Relaxed structures: C2/c Y2GeO5(110) on Fd-3m C(100)

1 cell of Y2GeO5(110) on 12 of C(100), with [1-10] along [01-2]; the film is strained by +4.7% and −2.7% in the plane and +0.2% along its normal. The learned potential PET-MAD placed the film on the substrate, for up to three pairs of terminations. DFT then relaxed up to 6 Å on each side of the interface, with the rest of the substrate held and the rest of the film rigid, and the same atoms of each slab alone.

The interface (192 C, 16 Ge, 24 H, 80 O and 32 Y atoms), relaxed in r2SCAN+rVV10:
344
Lattice="2.5165 7.5494 0 -10.0658 0 0 0 0 51.84" pbc="T T F"
H -7.795 1.26 6.623
H -5.279 1.26 6.623
H -2.762 1.26 6.623
H -0.246 1.26 6.623
H -7.795 3.776 6.623
H -5.279 3.776 6.623
H -2.762 3.776 6.623
H -0.246 3.776 6.623
H -7.795 6.293 6.623
H -5.279 6.293 6.623
H -2.762 6.293 6.623
H -0.246 6.293 6.623
H -8.911 1.255 7.388
H -6.395 1.255 7.388
H -3.878 1.255 7.388
H -1.362 1.255 7.388
H -6.395 3.772 7.388
H -3.878 3.772 7.388
H -1.362 3.772 7.388
H 1.155 3.772 7.388
H -6.395 6.288 7.388
H -3.878 6.288 7.388
H -1.362 6.288 7.388
H 1.155 6.288 7.388
C -7.401 1.259 7.64
C -4.884 1.259 7.64
C -2.368 1.259 7.64
C 0.149 1.259 7.64
C -7.401 3.775 7.64
C -4.884 3.775 7.64
C -2.368 3.775 7.64
C 0.148 3.775 7.64
C -7.401 6.292 7.64
C -4.884 6.292 7.64
C -2.368 6.292 7.64
C 0.149 6.292 7.64
C -7.555 0.001 8.475
C -5.038 0.001 8.475
C -2.522 0.001 8.475
C -0.005 0.001 8.475
C -7.555 2.517 8.475
C -5.038 2.517 8.475
C -2.522 2.517 8.475
C -0.005 2.517 8.475
C -7.555 5.034 8.475
C -5.038 5.034 8.475
C -2.522 5.034 8.475
C -0.005 5.034 8.475
C -8.809 0 9.374
C -6.293 0 9.374
C -3.776 0 9.374
C -1.26 0 9.374
C -8.809 2.517 9.374
C -6.293 2.517 9.374
C -3.776 2.517 9.374
C -1.26 2.517 9.374
C -6.293 5.033 9.374
C -3.776 5.033 9.374
C -1.26 5.033 9.374
C 1.256 5.033 9.374
C -8.807 1.258 10.257
C -6.291 1.258 10.257
C -3.774 1.258 10.257
C -1.258 1.258 10.257
C -6.291 3.775 10.257
C -3.774 3.775 10.257
C -1.258 3.775 10.257
C 1.259 3.775 10.257
C -6.291 6.291 10.257
C -3.774 6.291 10.257
C -1.258 6.291 10.257
C 1.259 6.291 10.257
C -7.55 1.258 11.145
C -5.033 1.258 11.145
C -2.517 1.258 11.145
C 0 1.258 11.145
C -7.55 3.774 11.145
C -5.033 3.774 11.145
C -2.517 3.774 11.145
C 0 3.774 11.145
C -7.55 6.291 11.145
C -5.033 6.291 11.145
C -2.517 6.291 11.145
C 0 6.291 11.145
C -7.549 0 12.031
C -5.033 0 12.031
C -2.517 0 12.031
C 0 0 12.031
C -7.549 2.517 12.031
C -5.033 2.517 12.031
C -2.517 2.517 12.031
C 0 2.517 12.031
C -7.549 5.033 12.031
C -5.033 5.033 12.031
C -2.517 5.033 12.031
C 0 5.033 12.031
C -8.808 0 12.921
C -6.291 0 12.921
C -3.775 0 12.921
C -1.258 0 12.921
C -8.808 2.517 12.921
C -6.291 2.517 12.921
C -3.775 2.517 12.921
C -1.258 2.517 12.921
C -6.291 5.033 12.921
C -3.775 5.033 12.921
C -1.258 5.033 12.921
C 1.258 5.033 12.921
C -8.808 1.258 13.81
C -6.291 1.258 13.81
C -3.775 1.258 13.81
C -1.258 1.258 13.81
C -6.291 3.775 13.81
C -3.775 3.775 13.81
C -1.258 3.775 13.81
C 1.258 3.775 13.81
C -6.291 6.291 13.81
C -3.775 6.291 13.81
C -1.258 6.291 13.81
C 1.258 6.291 13.81
C -7.549 1.258 14.7
C -5.033 1.258 14.7
C -2.517 1.258 14.7
C 0 1.258 14.7
C -7.549 3.775 14.7
C -5.033 3.775 14.7
C -2.517 3.775 14.7
C 0 3.775 14.7
C -7.549 6.291 14.7
C -5.033 6.291 14.7
C -2.517 6.291 14.7
C 0 6.291 14.7
C -7.549 0 15.59
C -5.033 0 15.59
C -2.517 0 15.59
C 0 0 15.59
C -7.549 2.517 15.59
C -5.033 2.517 15.59
C -2.517 2.517 15.59
C 0 2.517 15.59
C -7.549 5.033 15.59
C -5.033 5.033 15.59
C -2.517 5.033 15.59
C 0 5.033 15.59
C -8.808 0 16.479
C -6.291 0 16.479
C -3.775 0 16.479
C -1.258 0 16.479
C -8.808 2.517 16.479
C -6.291 2.517 16.479
C -3.775 2.517 16.479
C -1.258 2.517 16.479
C -6.291 5.033 16.479
C -3.775 5.033 16.479
C -1.258 5.033 16.479
C 1.258 5.033 16.479
C -8.803 1.258 17.365
C -6.292 1.257 17.366
C -3.773 1.261 17.371
C -1.265 1.26 17.369
C -8.806 3.774 17.368
C -6.285 3.773 17.367
C -3.779 3.772 17.369
C -1.253 3.774 17.364
C -6.283 6.291 17.371
C -3.785 6.292 17.372
C -1.25 6.295 17.372
C 1.247 6.29 17.372
C -5.034 1.294 18.243
C -0.003 1.288 18.23
C -7.538 3.741 18.237
C -2.515 3.744 18.231
C -7.553 6.286 18.211
C -2.514 6.299 18.213
C -7.544 1.224 18.272
C -2.52 1.235 18.289
C -5.036 3.8 18.285
C 0 3.804 18.274
C -5.034 6.289 18.322
C -0.002 6.295 18.325
C -0.011 0.02 19.041
C -2.513 5.01 19.037
C -5.027 0.042 19.067
C -7.538 2.432 19.143
C 0.003 2.594 19.143
C -7.554 5.001 19.059
C -2.522 2.45 19.168
C -5.039 2.587 19.17
C -5.038 5.04 19.248
C 0.004 5.04 19.246
C -5.026 7.537 19.246
C 0.003 7.547 19.258
C -8.789 2.518 20.025
C -3.688 5.032 20.033
C -6.367 7.547 20.046
C -6.198 0.018 20.09
C -3.854 0.038 20.091
C -1.166 0.007 20.064
C -6.299 2.515 20.084
C -3.787 2.511 20.085
C -1.257 2.526 20.082
C -6.379 5.001 20.099
C -1.345 5.025 20.05
C 1.349 4.997 20.068
C -6.868 6.283 20.7
C -3.2 6.29 20.724
C -9.225 1.277 20.783
C -3.366 3.796 20.848
C -1.806 6.293 20.75
C 1.791 6.285 20.799
C -5.836 1.266 20.941
C -0.782 1.268 20.86
C -8.409 3.726 20.888
C -6.738 3.742 20.938
C -1.709 3.784 20.874
C -4.16 1.281 20.974
O -3.854 3.958 22.141
O -1.286 3.885 22.216
O -6.37 1.247 22.278
O -1 1.187 22.274
Ge -9.134 1.227 22.675
Y 0.841 4.376 23.041
Y -5.813 3.276 23.14
Y -2.93 0.582 23.295
O -6.12 7.249 23.343
Ge -2.576 3.993 23.513
O -8.886 2.386 23.942
O 0.283 6.216 24.043
O -3.496 2.641 24.186
O -7.291 4.56 24.189
Y -4.034 7.514 24.211
O -3.027 5.493 24.268
O -1.02 3.808 24.726
O -1.244 0.927 24.943
Y -7.581 6.617 24.897
O -6.291 1.991 25.02
O -4.336 0.211 25.057
Ge -0.894 2.368 25.823
Y -1.287 5.828 25.805
O -5.532 6.88 25.908
Y -7.649 3.265 26.135
Y -4.352 2.129 26.175
O 1.558 5.426 26.541
O -5.476 4.057 26.641
O 0.52 2.286 26.852
O -2.252 2.687 26.891
Ge -4.943 5.668 27.02
O -3.204 5.815 27.153
O -0.701 5.953 28.008
O -7.064 2.153 28.134
Ge 1.053 6.066 28.097
O -4.234 1.47 28.312
O -0.872 0.111 28.457
O -5.5 6.173 28.626
Y -8.78 0.824 28.898
Y -2.045 1.995 29.004
Ge -5.684 1.916 29.191
O -8.377 4.946 29.274
Y -2.722 6.013 29.329
O -2.211 3.982 29.915
O -6.203 0.476 30.05
O 0.036 2.196 30.086
O -5.367 3.213 30.3
Y -6.394 5.23 30.458
Y 0.017 4.309 30.675
O -1.013 6.325 30.832
O -6.41 7.342 31.043
O -2.682 1.513 31.082
O -4.166 5.556 31.22
Y -3.657 3.524 31.804
Ge -3.209 0.074 31.938
O -8.069 4.598 31.863
Y -4.333 7.548 32.125
Y -0.115 1.165 32.226
O -0.874 3.365 32.509
O -8.023 1.88 32.669
O -4.658 0.526 32.817
Ge -7.432 3.473 33.035
O 0.688 7.381 32.994
O -5.678 3.576 33.125
O -3.118 3.839 34.007
O -9.481 0.038 34.133
Ge -1.364 3.952 34.097
O -4.133 6.905 34.312
O -0.772 5.546 34.456
O -7.917 4.059 34.625
Y 1.386 6.259 34.898
Y -1.945 7.43 35.004
Ge -5.584 7.351 35.191
O -0.727 2.832 35.273
Y -5.138 3.899 35.328
O -4.627 1.868 35.915
O -6.103 5.911 36.05
O -2.38 0.081 36.085
O -7.783 1.099 36.3
Y -8.811 3.115 36.458
Y -2.4 2.194 36.674
O -3.429 4.21 36.831
O 1.24 5.228 37.042
O -2.582 6.948 37.081
O -6.582 3.442 37.219
Y -6.074 1.41 37.803
O -0.419 2.484 37.862
Ge -3.109 5.509 37.937
Y -6.749 5.433 38.124
Y -0.015 6.6 38.225
O -3.29 1.251 38.508
O 2.143 7.315 38.669
O -4.558 5.961 38.817
Ge 0.218 1.359 39.034
O -1.728 5.267 38.993
O -8.094 1.462 39.124
O -5.549 1.704 39.969
Ge -3.803 1.796 40.124
O 0.624 5.474 40.173
O -6.619 4.842 40.29
O -3.238 3.413 40.436
O -0.354 1.927 40.598
Y -1.08 4.131 40.896
Y -4.437 5.261 40.994
Ge -8.048 5.242 41.213
Y -7.498 1.752 41.308
O -3.216 0.728 41.368
O -4.559 7.258 41.87
O -8.544 3.745 42.005
O -2.348 5.478 42.098
Y -1.191 1.002 42.447
O -7.799 6.489 42.394
O -5.853 2.023 42.81
Y -4.898 0.037 42.898
O -5.315 4.772 42.972
O -1.186 3.106 43.094
O -9.005 1.258 43.212
Y -5.756 6.807 43.79
O -2.717 0.078 43.958
Y 0.949 3.228 44.031
Ge -5.632 3.325 43.983
Y -2.615 4.564 44.137
O -3.547 6.558 44.438
O -4.099 3.15 44.774
O -7.135 3.528 44.811
Ge 0.726 6.456 44.8
O -0.19 5.008 44.989
O -7.743 6.791 45.206

The strained slab of C2/c Y2GeO5(110) alone (16 Ge, 80 O and 32 Y atoms), relaxed in r2SCAN+rVV10:
128
Lattice="2.5165 7.5494 0 -10.0658 0 0 0 0 38.4" pbc="T T F"
O -1.285 0.732 7.592
O -8.843 2.479 8.014
O -1.742 4.128 7.957
O -4.796 4.189 8.068
O -5.398 0.916 8.268
Ge 0.208 1.094 8.335
Y -6.414 2.882 8.553
Y 0.235 4.364 8.732
Y -3.232 0.647 8.839
Ge -3.238 4.124 8.824
O -6.225 7.379 8.803
O -7.68 4.39 9.677
O 0.175 6.321 9.659
O -3.339 2.623 9.797
Y -4.052 7.431 9.809
O -3.102 5.437 10
O -0.65 1.144 10.126
Y -7.617 6.43 10.349
O -6.527 2.005 10.598
O -4.391 0.22 10.826
O -0.37 3.839 10.766
O -5.609 6.741 11.43
Ge -0.718 2.281 11.48
Y -1.398 5.778 11.452
Y -4.389 2.174 11.723
Y -7.712 3.334 11.879
O 1.657 5.514 12.185
O -5.566 4.025 12.296
O -2.192 2.362 12.388
O 0.628 2.029 12.567
Ge -5.013 5.64 12.638
O -3.266 5.684 12.81
O -0.719 5.965 13.63
Ge 1.035 6.078 13.72
O -7.082 2.164 13.756
O -4.251 1.482 13.934
O -0.89 0.123 14.079
O -5.518 6.185 14.248
Y -8.797 0.835 14.52
Y -2.063 2.007 14.627
Ge -5.702 1.928 14.814
O -8.395 4.958 14.896
Y -2.739 6.025 14.951
O -2.229 3.994 15.538
O -6.221 0.488 15.673
O 0.018 2.207 15.708
O -5.385 3.225 15.923
Y -6.412 5.241 16.081
Y -0.001 4.32 16.297
O -1.03 6.336 16.454
O -2.7 1.525 16.704
O -6.427 7.354 16.665
O -4.184 5.568 16.842
Y -3.675 3.536 17.426
O -8.086 4.61 17.485
Ge -3.227 0.085 17.56
Y -6.867 0.01 17.747
Y -0.133 1.176 17.848
O -0.892 3.377 18.131
O -8.041 1.891 18.291
O -4.676 0.538 18.439
O 0.671 7.393 18.616
Ge -7.45 3.485 18.657
O -5.695 3.587 18.747
O -3.135 3.851 19.63
Ge -1.381 3.963 19.719
O -9.499 0.05 19.756
O -4.151 6.917 19.934
O -0.79 5.558 20.079
O -7.934 4.07 20.247
Y 1.368 6.27 20.52
Y -1.963 7.442 20.626
Ge -5.602 7.363 20.813
O -0.745 2.843 20.896
Y -5.156 3.91 20.951
O -4.645 1.879 21.537
O -2.398 0.093 21.708
O -6.121 5.923 21.672
O -7.801 1.11 21.922
Y -8.828 3.127 22.08
Y -2.417 2.206 22.297
O -3.447 4.222 22.453
O 1.222 5.24 22.665
O -2.599 6.96 22.704
O -6.6 3.454 22.842
Y -6.091 1.421 23.426
O -0.437 2.496 23.485
Ge -3.127 5.52 23.56
Y -6.767 5.445 23.747
Y -0.033 6.611 23.848
O -3.308 1.262 24.131
O 2.125 7.326 24.291
O -4.576 5.973 24.439
O -1.746 5.279 24.616
Ge 0.2 1.37 24.657
O -8.112 1.473 24.747
O -5.567 1.716 25.592
Ge -3.821 1.808 25.747
O 0.606 5.486 25.796
O -6.637 4.853 25.913
O -3.256 3.425 26.059
O -0.372 1.939 26.22
Y -1.098 4.143 26.518
Y -4.455 5.272 26.616
Ge -8.066 5.254 26.835
Y -7.516 1.763 26.931
O -3.234 0.74 26.991
O -4.577 7.269 27.493
O -8.562 3.757 27.627
O -2.366 5.49 27.721
O -7.817 6.5 28.016
Y -1.209 1.014 28.07
O -5.871 2.035 28.432
Y -4.916 0.048 28.521
O -5.333 4.784 28.594
O -1.204 3.117 28.716
O -9.023 1.269 28.835
Y -5.774 6.818 29.412
O -2.735 0.089 29.58
Ge -5.65 3.337 29.605
Y 0.932 3.239 29.654
Y -2.633 4.575 29.759
O -3.565 6.57 30.06
O -4.117 3.162 30.397
O -7.152 3.54 30.434
Ge 0.708 6.468 30.423
O -0.208 5.02 30.611
O -7.761 6.803 30.828
